Relaxed surfaces of Sc5SbSe5 (C2/m)

Miller indices refer to the conventional cell with roughly a = 12.3 Å, b = 5.6 Å, c = 7.8 Å, beta = 108.2°. A slab's termination, or an adsorbate's site, needn't be the most stable one. Unless it was free, the lattice is the bulk crystal's, which may come from another functional.

A (130) slab (6 Sb, 30 Sc and 30 Se atoms), relaxed in r2SCAN with the first 25 atoms held:
66
Lattice="7.8005 0 0 -2.0254 17.7481 0 0 0 25.5534" pbc="T T F"
Se 1.876 14.311 10.801
Se 5.765 14.388 10.789
Sc 3.85 12.41 11.101
Se 1.935 10.431 11.414
Se 5.824 10.508 11.402
Sc -0.123 8.581 11.707
Sc 3.969 8.552 11.712
Sb 1.925 6.638 12.014
Se 5.825 6.638 12.014
Sc -0.119 4.724 12.317
Sc 3.973 4.694 12.322
Se 1.915 2.844 12.614
Se 5.826 2.768 12.626
Sc 0 0.866 12.927
Se 3.86 16.636 13.24
Se -0.051 16.713 13.228
Sc 1.802 14.786 13.533
Sc 5.894 14.756 13.537
Se -0.05 12.843 13.84
Sb 3.85 12.843 13.84
Sc 1.806 10.929 14.143
Sc 5.898 10.899 14.147
Se 3.84 9.049 14.44
Se -0.049 8.973 14.452
Sc 1.925 7.071 14.753
Se -0.001 15.566 7.642
Sc 5.774 17.035 7.597
Se 3.796 15.532 7.685
Sb 3.865 11.793 7.986
Se -0.051 11.807 8.151
Sc 5.876 13.74 8.296
Sc 1.838 13.752 8.29
Se -0.011 8.096 8.902
Se 3.813 8.126 8.949
Sc 1.861 10.01 8.873
Sc 5.847 9.954 8.878
Sc 1.906 6.23 9.356
Se 0.051 4.232 9.528
Se 3.868 4.307 9.493
Sb -0.004 0.521 10.026
Se 3.909 0.498 9.966
Sc 2.056 2.478 10.081
Sc 5.747 2.526 10.065
Sc 0.009 16.262 10.446
Sc 3.75 16.287 10.427
Se 0.016 5.09 14.988
Se 3.889 5.14 14.985
Sc 2.013 3.176 15.489
Sc 5.785 3.191 15.45
Se 3.894 1.237 15.804
Sc -0.017 17.012 15.79
Sc 3.763 17.051 15.773
Sb 0.002 1.258 15.947
Se 1.912 15.205 16.334
Se 5.731 15.238 16.279
Sc 3.851 13.277 16.498
Se 1.972 11.335 16.897
Se 5.776 11.38 16.936
Sc 3.929 9.443 16.988
Sc -0.082 9.505 16.988
Sc -0.059 5.574 17.548
Sc 3.928 5.608 17.552
Se 5.843 7.655 17.7
Sb 1.905 7.647 17.828
Se 1.953 3.916 18.021
Se 5.819 3.887 18.046

A (40-3) slab (10 Sb, 50 Sc and 50 Se atoms), relaxed in r2SCAN:
110
Lattice="11.0904 0 0 2.7726 20.0962 0 0 0 26.2408" pbc="T T F"
Se 8.319 2.164 7.385
Se 5.548 13.329 7.763
Se 11.09 13.327 7.761
Se 5.457 4.87 8.093
Se 11.176 4.853 8.133
Sc 2.772 13.448 8.099
Sc 8.321 13.446 8.1
Sc 8.334 4.55 8.211
Sb 2.776 16.171 8.167
Sb 8.317 16.167 8.178
Sc 2.768 5.042 8.373
Sc 5.543 15.949 8.782
Sc 11.094 15.957 8.779
Se 8.32 7.193 8.937
Se 2.769 7.462 9.064
Se 5.549 18.667 9.137
Sc 5.602 7.325 9.218
Sc 11.033 7.317 9.23
Se 11.092 18.636 9.157
Sc 2.759 18.604 9.586
Sc 8.338 18.615 9.59
Sc 8.323 1.124 9.687
Se 5.589 9.85 9.738
Se 11.047 9.845 9.743
Se 5.506 1.152 10.025
Se 11.139 1.156 10.016
Sc 2.777 0.874 10.35
Sc 5.546 12.436 10.323
Sc 11.092 12.433 10.321
Se 2.774 12.564 10.494
Se 8.318 12.591 10.503
Sc 5.538 3.838 10.728
Sb 2.768 3.743 10.774
Sc 11.093 3.823 10.83
Sb 8.319 3.782 10.85
Se 5.546 15.122 11.248
Se 11.092 15.115 11.243
Sc 2.774 15.302 11.157
Sc 8.32 15.32 11.18
Se 5.551 6.447 11.68
Se 11.085 6.447 11.7
Sc 2.772 6.54 11.704
Sc 8.318 6.559 11.676
Se 2.772 17.837 12.028
Se 8.32 17.847 12.024
Sc 5.552 9.078 12.307
Sc 11.083 9.078 12.312
Se 2.773 9.121 12.454
Se 8.317 9.124 12.45
Sc 5.589 0.341 12.68
Sc 11.046 0.355 12.652
Se 8.317 0.483 12.727
Se 2.775 0.416 12.88
Sc 2.772 11.787 13.113
Sb 5.545 11.784 13.12
Sc 8.318 11.781 13.128
Sb 11.09 11.784 13.12
Se 5.543 3.056 13.36
Se 11.091 2.989 13.514
Sc 2.729 3.132 13.56
Sc 8.362 3.117 13.589
Se 2.774 14.444 13.791
Se 8.318 14.447 13.787
Sc 5.538 14.49 13.934
Sc 11.098 14.49 13.929
Se 2.77 5.721 14.217
Se 8.319 5.731 14.213
Sc 8.318 17.028 14.537
Se 11.096 17.122 14.541
Sc 2.773 17.009 14.565
Se 5.54 17.121 14.561
Se 5.544 8.446 14.993
Se 11.089 8.454 14.998
Sc 2.771 8.249 15.06
Sc 8.317 8.266 15.083
Sc 11.087 19.745 15.41
Sb 2.772 19.786 15.39
Sc 5.553 19.731 15.513
Sb 8.322 19.826 15.467
Se 2.772 10.977 15.738
Se 8.317 11.004 15.747
Sc 5.54 2.598 15.891
Sc 5.545 11.132 15.918
Sc 11.089 11.135 15.92
Se 2.812 2.32 16.215
Se 8.269 2.316 16.225
Se 5.502 13.718 16.503
Se 11.134 13.723 16.498
Sc 11.085 2.348 16.554
Sc 2.753 4.953 16.651
Sc 8.332 4.964 16.655
Sc 5.489 16.243 17.023
Sc 11.148 16.251 17.01
Se 5.542 4.901 17.104
Se 11.089 4.933 17.084
Se 8.321 16.106 17.177
Se 2.771 16.375 17.304
Sc 5.547 7.619 17.459
Sc 11.086 7.611 17.461
Sc 8.323 18.526 17.868
Sc 2.757 19.018 18.03
Sb 2.773 7.401 18.063
Sb 8.315 7.397 18.074
Sc 2.769 10.122 18.141
Sc 8.319 10.12 18.142
Se 5.633 18.698 18.147
Se 11.004 18.716 18.108
Se 5.542 10.239 18.478
Se 11.091 10.242 18.48
Se 11.089 1.308 18.856

A (110) slab (6 Sb, 30 Sc and 30 Se atoms), relaxed in r2SCAN:
66
Lattice="7.8005 0 0 3.8501 12.9356 0 0 0 29.9295" pbc="T T F"
Sc 3.843 12.336 7.75
Se 5.874 10.966 8.239
Se 9.671 10.943 8.304
Se 7.772 4.53 8.421
Se 3.914 4.642 8.363
Sc 5.734 3.135 9.372
Sc 2.05 3.177 9.36
Sc 3.969 9.438 9.429
Sc 7.696 9.448 9.406
Sb 9.736 7.545 9.677
Se 3.89 1.153 9.798
Sb 7.819 1.194 9.776
Se 5.834 7.623 9.923
Sc 7.721 5.897 10.73
Sc 9.635 12.364 10.744
Sc 3.946 5.916 10.784
Sc 5.888 12.324 10.754
Se 5.836 4.15 11.743
Se 1.914 4.188 11.73
Se 7.761 10.613 11.711
Se 3.84 10.668 11.706
Sc 7.798 2.288 12.443
Sc 9.718 8.767 12.398
Se 1.975 0.626 13.261
Se 5.879 0.559 13.288
Se 7.811 7.023 13.292
Se 3.896 7.095 13.269
Sc 7.686 11.834 14.118
Sc 2.036 5.334 14.196
Sc 5.754 5.364 14.182
Sc 3.974 11.806 14.195
Sb 9.726 10.033 14.946
Se 3.896 3.566 14.973
Sb 7.8 3.566 14.984
Se 5.83 10.034 14.956
Sc 5.751 1.793 15.735
Sc 3.971 8.235 15.747
Sc 7.689 8.265 15.733
Sc 2.039 1.766 15.812
Se 7.797 0.105 16.641
Se 9.716 6.576 16.638
Se 3.901 0.037 16.668
Se 5.829 6.504 16.66
Sc 7.808 4.832 17.531
Sc 9.728 11.311 17.487
Se 5.885 2.931 18.223
Se 1.965 2.986 18.219
Se 3.889 9.449 18.186
Se 7.811 9.411 18.199
Sc 5.779 7.683 19.146
Sc 7.891 1.235 19.186
Sc 3.838 1.276 19.176
Sc 9.805 7.702 19.2
Se 3.892 5.976 20.007
Se 5.835 12.446 20.131
Sb 9.707 12.405 20.153
Sb 7.79 6.055 20.252
Sc 2.03 4.151 20.524
Sc 5.757 4.162 20.5
Sc 7.676 10.422 20.57
Sc 3.992 10.464 20.558
Se 9.754 9.069 21.509
Se 7.855 2.656 21.625
Se 5.811 8.957 21.567
Se 3.851 2.633 21.69
Sc 5.882 1.263 22.179
